Relaxed structures from a DFT study of N on O's site in amorphous InGaZnO4

They can include metastable forms and reference structures, such as a clean host or a free molecule. Learned potentials proposed many of the starting structures, and made any amorphous part.

A periodic cell (Ga24In24NO95Zn24, charge -1), relaxed in HSE06:
168
Lattice="12.747 0 0 0 12.747 0 0 0 12.747" pbc="T T T"
O 2.65 4.345 0.007
In 8.708 1.796 0.114
O 6.831 2.947 0.058
In 7.045 10.174 0.148
O 9.892 3.482 0.217
O 3.826 6.991 0.23
O 6.787 5.739 0.288
O 10.432 6.981 0.329
O 8.249 12.26 0.272
Zn 5.136 2.047 0.464
O 6.01 8.362 0.55
Ga 10.028 11.492 0.562
O 11.27 0.104 0.67
O 9.047 9.631 0.678
In 3.332 11.643 0.67
In 0.224 3.175 0.783
O 1.01 6.676 1.127
N 1.529 12.574 1.166
Zn 3.908 8.717 1.272
O 12.358 10.184 1.329
O 4.114 0.824 1.511
Zn 6.762 4.256 1.745
Zn 6.975 7.121 1.669
Zn 3.409 4.05 1.763
Zn 10.15 3.998 2.026
Ga 10.336 6.972 2.142
Zn 12.537 12.157 2.096
O 8.195 1.705 2.163
O 1.821 2.974 2.213
O 5.116 3.305 2.15
Ga 2.189 1.114 2.346
O 11.637 2.749 2.346
O 3.929 10.432 2.41
O 7.038 10.364 2.353
O 9.649 11.457 2.527
In 7.807 12.467 2.473
O 11.247 5.505 2.655
O 8.543 7.293 2.719
O 8.344 4.417 2.894
In 8.956 9.427 2.857
O 3.44 7.806 2.977
O 10.896 8.464 3.038
Ga 12.352 9.551 3.042
In 1.521 6.877 3.105
Zn 5.107 1.577 3.187
O 6.184 6.117 3.212
Ga 5.502 10.634 3.339
O 3.014 5.203 3.399
O 0.634 0.956 3.559
O 5.96 12.429 3.622
Ga 4.455 6.443 3.692
O 1.099 8.845 3.873
O 12.018 11.165 3.872
O 3.263 1.513 3.958
Ga 11.963 2.161 4.065
In 8.4 2.574 4.092
Zn 2.944 9.685 4.06
Ga 7.992 5.891 4.168
In 2.3 3.416 4.465
O 8.393 0.317 4.575
In 10.1 11.77 4.62
In 11.41 5.255 4.702
O 5.134 9.535 4.733
O 6.434 2.05 4.808
O 10.251 3.339 4.781
O 0.495 6.337 4.85
O 8.999 9.862 4.875
Zn 0.423 12.358 4.888
O 0.28 3.486 5.008
O 9.659 6.373 4.995
O 2.389 11.498 4.992
O 11.23 0.815 5.127
Ga 6.662 0.229 5.385
Ga 3.236 0.346 5.39
O 7.554 4.542 5.493
O 4.458 6.896 5.456
O 3.908 3.624 5.801
Zn 5.826 3.603 5.81
O 7.35 7.229 5.849
Ga 5.742 8.211 5.856
O 4.869 12.665 6.048
In 9.499 8.185 6.062
O 11.544 8.944 6.13
In 0.55 7.918 6.163
O 2.235 1.312 6.599
Zn 9.629 3.844 6.641
Zn 3.728 5.529 6.574
O 2.209 9.062 6.663
O 10.143 11.697 6.746
Zn 1.86 10.909 6.799
O 0.182 12.01 6.79
O 11.444 4.922 6.863
Ga 0.216 3.836 6.994
O 1.927 4.543 7.069
Ga 7.301 5.701 7.076
Zn 11.703 10.533 7.149
O 7.142 12.243 7.103
In 10.89 0.874 7.261
O 5.61 4.964 7.365
O 9.321 2.134 7.577
O 12.555 2.134 7.572
O 5.518 8.806 7.567
Ga 8.611 11.328 7.707
In 3.163 2.84 7.808
O 8.399 9.493 7.829
Ga 1.045 0.596 7.967
O 8.64 4.789 8.037
O 10.143 7.236 7.977
In 5.227 12.362 8.052
O 3.43 6.796 8.219
In 3.591 8.896 8.245
O 0.324 7.157 8.27
O 4.755 1.649 8.381
O 2.196 11.898 8.44
Ga 11.577 5.967 8.495
O 7.018 6.793 8.796
Zn 9.97 8.977 8.934
O 0.133 4.474 8.98
O 11.655 9.949 9.038
In 1.816 5.695 9.067
O 11.966 0.308 9.188
In 5.096 5.914 9.177
O 4.627 10.7 9.166
O 1.798 1.815 9.288
In 6.828 8.882 9.296
O 9.401 11.737 9.317
O 3.448 4.32 9.354
In 8.751 2.846 9.452
In 8.915 6.305 9.588
Zn 0.262 8.557 9.721
O 2.149 9.347 9.751
In 12.583 2.493 9.876
O 6.714 3.262 9.941
Ga 5.558 1.891 10.018
O 6.096 0.117 10.077
Ga 2.038 11.189 10.125
Ga 11.28 11.529 10.057
O 10.696 3.105 10.202
O 10.895 5.963 10.248
O 8.871 8.275 10.425
O 5.065 7.876 10.516
Zn 8.091 12.24 10.664
O 6.931 10.43 10.751
Ga 5.15 11.417 10.831
O 8.601 1.328 10.894
O 8.632 4.744 10.944
O 1.971 6.692 10.927
Zn 2.528 1.294 11.052
O 5.329 5.236 11.123
O 0.44 11.348 11.069
O 3.244 12.171 11.139
Zn 3.728 4.024 11.22
Zn 3.154 8.344 11.219
O 4.296 2.158 11.389
Ga 10.555 4.439 11.482
O 12.343 8.373 11.542
Ga 6.956 4.335 11.584
O 10.501 10.828 11.596
O 0.709 1.941 11.809
In 10.25 8.729 11.95
Ga 5.481 6.89 12.148
O 12.29 4.659 12.274
Zn 0.228 0.081 12.408
Zn 12.272 6.6 12.477
Zn 0.654 9.775 12.549
Ga 2.245 6.118 12.649
O 5.245 11.226 12.642
O 2.637 9.598 12.661
